Relaxed structures: FrCs3H4O4

The Cs and Fr atoms of FrCs3H4O4 were arranged in different patterns on the sites that they share. All patterns used one cell of 24 atoms with 8 of these sites, and the atoms and the lattice relaxed.

FrCs3H4O4 (P1), P1 order with 50% unlike pairs, relaxed in HSE06:
24
Lattice="-2.212 -5.871 -4.5564 2.2129 5.8736 -4.5601 8.8624 -0.0048 -0.0009" pbc="T T T"
H 6.656 -0.444 -7.384
H 2.211 -0.529 -7.337
Cs 8.86 1.611 -6.913
Fr 4.434 1.664 -6.915
O 2.203 -1.268 -6.719
O 6.675 -1.145 -6.722
H 2.215 0.471 -5.094
H 6.646 0.49 -5.082
Cs -0.008 -1.621 -4.635
Cs 4.444 -1.622 -4.638
Cs 6.635 4.249 -4.638
Cs 2.225 4.252 -4.64
O 4.43 -4.676 -4.461
O 2.211 1.199 -4.462
O -0.008 -4.684 -4.412
O 6.636 1.186 -4.414
H 6.641 -0.533 -2.78
H 2.224 -0.443 -2.825
Cs 4.428 1.612 -2.354
Fr 8.865 1.661 -2.357
O 6.633 -1.272 -2.161
O 2.243 -1.144 -2.163
H 2.214 0.491 -0.523
H 6.646 0.467 -0.536

FrCs3H4O4 (P1), P1 order with 50% unlike pairs, relaxed in PBEsol:
24
Lattice="-2.1589 -5.6046 -4.4152 2.1592 5.6048 -4.4156 8.6392 -0.0011 -0.0003" pbc="T T T"
H 2.151 -0.361 -7.22
H 6.49 -0.308 -7.241
Cs 8.64 1.545 -6.639
Fr 4.318 1.588 -6.631
O 2.143 -1.007 -6.468
O 6.5 -0.935 -6.471
H 2.159 0.313 -5.033
H 6.48 0.331 -5.02
Cs -0.002 -1.539 -4.43
Cs 4.322 -1.541 -4.431
Cs 2.162 4.064 -4.431
Cs 6.477 4.065 -4.43
O 4.324 -4.648 -4.279
O 2.164 0.957 -4.279
O -0.006 -4.651 -4.246
O 6.472 0.953 -4.247
H 6.47 -0.361 -2.805
H 2.17 -0.308 -2.825
Cs 4.321 1.545 -2.223
Fr 8.638 1.588 -2.215
O 6.463 -1.008 -2.052
O 2.18 -0.935 -2.055
H 2.16 0.331 -0.605
H 6.478 0.312 -0.618

FrCs3H4O4 (P1), P1 order with 50% unlike pairs, relaxed in r2SCAN:
24
Lattice="-2.1766 -5.744 -4.5394 2.1772 5.7466 -4.543 8.712 -0.0017 -0.0006" pbc="T T T"
H 2.171 -0.443 -7.372
H 6.544 -0.375 -7.405
Fr 4.356 1.626 -6.843
Cs 8.712 1.577 -6.847
O 2.162 -1.125 -6.681
O 6.557 -1.027 -6.686
H 2.177 0.392 -5.128
H 6.535 0.411 -5.116
Cs -0.004 -1.575 -4.575
Cs 4.362 -1.576 -4.576
Cs 2.183 4.17 -4.578
Cs 6.529 4.169 -4.577
O -0.006 -4.686 -4.39
O 4.357 -4.68 -4.429
O 2.178 1.066 -4.43
O 6.527 1.059 -4.392
H 2.187 -0.375 -2.863
H 6.527 -0.445 -2.831
Cs 4.356 1.576 -2.305
Fr 8.712 1.624 -2.302
O 6.518 -1.127 -2.14
O 2.201 -1.028 -2.144
H 2.178 0.411 -0.574
H 6.533 0.39 -0.587

FrCs3H4O4 (P1), P1 order with 45% unlike pairs, relaxed in HSE06:
24
Lattice="-2.2167 -5.8775 -4.558 2.2146 5.8762 -4.5561 8.8632 -0.0026 0.0016" pbc="T T T"
H 2.2 -0.526 -7.353
H 6.642 -0.491 -7.375
Cs 4.431 1.615 -6.89
Cs 8.845 1.559 -6.896
O 2.164 -1.268 -6.74
O 6.683 -1.18 -6.7
H 2.201 0.433 -5.103
H 6.64 0.486 -5.07
Cs -0.014 -1.675 -4.62
Fr 4.424 -1.679 -4.623
Cs 2.21 4.187 -4.628
Cs 6.632 4.24 -4.622
O 2.218 1.152 -4.461
O 4.378 -4.758 -4.431
O 0.028 -4.679 -4.396
O 6.616 1.199 -4.421
H 6.637 -0.555 -2.765
H 2.207 -0.527 -2.781
Cs 4.413 1.606 -2.351
Fr 8.861 1.607 -2.351
O 6.653 -1.288 -2.14
O 2.198 -1.225 -2.117
H 6.629 0.405 -0.519
H 2.215 0.475 -0.475

FrCs3H4O4 (P1), P1 order with 45% unlike pairs, relaxed in PBEsol:
24
Lattice="-2.1615 -5.6037 -4.4108 2.1615 5.6027 -4.4102 8.6481 -0.0031 -0.0005" pbc="T T T"
H 2.141 -0.368 -7.221
H 6.488 -0.337 -7.227
Cs 4.312 1.517 -6.621
Cs 8.642 1.512 -6.62
O 2.132 -1.017 -6.47
O 6.497 -0.972 -6.462
H 2.156 0.3 -5.021
H 6.473 0.308 -5.02
Cs -0.008 -1.58 -4.42
Fr 4.313 -1.605 -4.41
Cs 2.155 4.014 -4.411
Cs 6.474 4.018 -4.41
O 2.162 0.943 -4.265
O 6.467 0.947 -4.259
O 0.01 -4.655 -4.231
O 4.298 -4.702 -4.239
H 2.151 -0.376 -2.784
H 6.48 -0.381 -2.787
Cs 4.314 1.513 -2.211
Fr 8.641 1.534 -2.203
O 2.146 -1.012 -2.024
O 6.484 -1.02 -2.03
H 2.163 0.305 -0.575
H 6.468 0.264 -0.589

FrCs3H4O4 (P1), P1 order with 45% unlike pairs, relaxed in r2SCAN:
24
Lattice="-2.1785 -5.7482 -4.54 2.1777 5.7464 -4.5379 8.7146 -0.0032 0.0003" pbc="T T T"
H 2.16 -0.446 -7.383
H 6.535 -0.412 -7.395
Cs 8.704 1.531 -6.828
Cs 4.349 1.558 -6.827
O 2.136 -1.131 -6.696
O 6.56 -1.062 -6.673
H 2.168 0.366 -5.13
H 6.526 0.396 -5.112
Cs -0.01 -1.619 -4.566
Fr 4.347 -1.643 -4.558
Cs 2.172 4.113 -4.56
Cs 6.522 4.138 -4.557
O 4.317 -4.753 -4.398
O 0.022 -4.686 -4.375
O 2.18 1.035 -4.426
O 6.512 1.058 -4.402
H 2.168 -0.453 -2.819
H 6.528 -0.467 -2.816
Cs 4.344 1.552 -2.297
Fr 8.71 1.57 -2.291
O 2.161 -1.107 -2.102
O 6.538 -1.14 -2.118
H 6.517 0.33 -0.566
H 2.18 0.39 -0.534

FrCs3H4O4 (Cm), relaxed in HSE06:
{"group": "Cm", "cell": {"a": 14.869, "b": 4.428, "c": 9.111, "beta": 127.71}, "sites": [["Cs", "2a", 0.1365, 0, 0.8781], ["Cs", "2a", 0.1371, 0, 0.3764], ["Cs", "2a", 0.3608, 0.5, 0.3523], ["Fr", "2a", 0.3576, 0.5, 0.8477], ["H", "2a", 0.0381, 0.5, 0.4795], ["H", "2a", 0.0433, 0.5, 0.9855], ["H", "2a", 0.4575, 0, 0.1526], ["H", "2a", 0.4589, 0, 0.6464], ["O", "2a", 0.0996, 0.5, 0.6109], ["O", "2a", 0.1044, 0.5, 0.1169], ["O", "2a", 0.3969, 0, 0.163], ["O", "2a", 0.3987, 0, 0.658]]}

FrCs3H4O4 (Cm), relaxed in PBEsol:
{"group": "Cm", "cell": {"a": 14.258, "b": 4.323, "c": 8.823, "beta": 128.19}, "sites": [["Cs", "2a", 0.1337, 0, 0.3866], ["Cs", "2a", 0.1338, 0, 0.8858], ["Cs", "2a", 0.3557, 0.5, 0.358], ["Fr", "2a", 0.3551, 0.5, 0.8571], ["H", "2a", 0.0228, 0.5, 0.5924], ["H", "2a", 0.0263, 0.5, 0.0958], ["H", "2a", 0.4653, 0, 0.782], ["H", "2a", 0.466, 0, 0.2887], ["O", "2a", 0.0799, 0.5, 0.5634], ["O", "2a", 0.0833, 0.5, 0.0668], ["O", "2a", 0.4085, 0, 0.6391], ["O", "2a", 0.4088, 0, 0.1455]]}

FrCs3H4O4 (Cm), relaxed in r2SCAN:
{"group": "Cm", "cell": {"a": 14.646, "b": 4.355, "c": 9.078, "beta": 128.27}, "sites": [["Cs", "2a", 0.1433, 0, 0.6429], ["Cs", "2a", 0.3674, 0.5, 0.618], ["Cs", "2a", 0.3681, 0.5, 0.1185], ["Fr", "2a", 0.1453, 0, 0.1458], ["H", "2a", 0.0395, 0.5, 0.3535], ["H", "2a", 0.0405, 0.5, 0.8474], ["H", "2a", 0.467, 0, 0.027], ["H", "2a", 0.4718, 0, 0.5319], ["O", "2a", 0.0973, 0.5, 0.3331], ["O", "2a", 0.0982, 0.5, 0.827], ["O", "2a", 0.4092, 0, 0.8914], ["O", "2a", 0.4133, 0, 0.3963]]}

FrCs3H4O4 (P1), P1 order with 40% unlike pairs, relaxed in HSE06:
24
Lattice="-2.2154 -5.8727 -4.5596 2.2134 5.8722 -4.5587 8.8614 -0.0037 0.0014" pbc="T T T"
H 2.215 -0.542 -7.322
H 6.628 -0.489 -7.348
Cs 4.444 1.59 -6.902
Cs 8.827 1.585 -6.908
O 2.211 -1.289 -6.713
O 6.637 -1.174 -6.669
H 2.21 0.391 -5.114
H 6.629 0.474 -5.068
Cs 0.001 -1.657 -4.618
Cs 4.41 -1.662 -4.616
Fr 2.224 4.17 -4.639
Cs 6.617 4.222 -4.628
O 2.206 1.099 -4.459
O 0.018 -4.68 -4.383
O 4.392 -4.707 -4.433
O 6.623 1.2 -4.433
H 2.22 -0.524 -2.818
H 6.622 -0.537 -2.806
Cs 4.426 1.573 -2.342
Fr 8.843 1.626 -2.341
O 6.604 -1.264 -2.173
O 2.243 -1.224 -2.155
H 6.619 0.443 -0.511
H 2.223 0.487 -0.48

FrCs3H4O4 (P1), P1 order with 40% unlike pairs, relaxed in PBEsol:
24
Lattice="-2.1633 -5.6032 -4.4097 2.1632 5.6043 -4.4118 8.6457 0.0005 -0.0004" pbc="T T T"
H 2.165 -0.372 -7.195
H 6.463 -0.332 -7.202
Cs 4.314 1.522 -6.616
Cs 8.637 1.519 -6.617
O 2.165 -1.018 -6.442
O 6.463 -0.966 -6.438
H 2.166 0.261 -5.024
H 6.461 0.307 -5.015
Cs -0.009 -1.582 -4.416
Cs 4.314 -1.585 -4.414
Fr 2.156 3.999 -4.409
Cs 6.475 4.025 -4.416
O 2.167 0.901 -4.264
O 6.46 0.952 -4.259
O 0.011 -4.655 -4.23
O 4.29 -4.657 -4.235
H 2.173 -0.373 -2.814
H 6.454 -0.371 -2.816
Cs 4.316 1.512 -2.213
Fr 8.634 1.537 -2.207
O 2.177 -1.011 -2.053
O 6.45 -1.014 -2.06
H 2.171 0.312 -0.58
H 6.456 0.308 -0.583

FrCs3H4O4 (P1), P1 order with 40% unlike pairs, relaxed in r2SCAN:
24
Lattice="-2.1804 -5.7462 -4.5396 2.1797 5.747 -4.5409 8.7128 0.0006 0.0002" pbc="T T T"
H 2.181 -0.454 -7.352
H 6.515 -0.406 -7.368
Cs 4.357 1.552 -6.829
Cs 8.693 1.552 -6.832
O 2.178 -1.14 -6.665
O 6.52 -1.055 -6.646
H 2.178 0.323 -5.136
H 6.514 0.392 -5.108
Cs -0.004 -1.615 -4.56
Cs 4.341 -1.617 -4.558
Fr 2.181 4.093 -4.565
Cs 6.517 4.139 -4.567
O 0.015 -4.689 -4.367
O 4.318 -4.701 -4.393
O 2.177 0.987 -4.427
O 6.513 1.065 -4.407
H 6.506 -0.451 -2.852
H 2.188 -0.45 -2.854
Cs 4.352 1.537 -2.295
Fr 8.697 1.583 -2.289
O 6.496 -1.123 -2.153
O 2.2 -1.105 -2.137
H 6.505 0.378 -0.557
H 2.189 0.4 -0.541
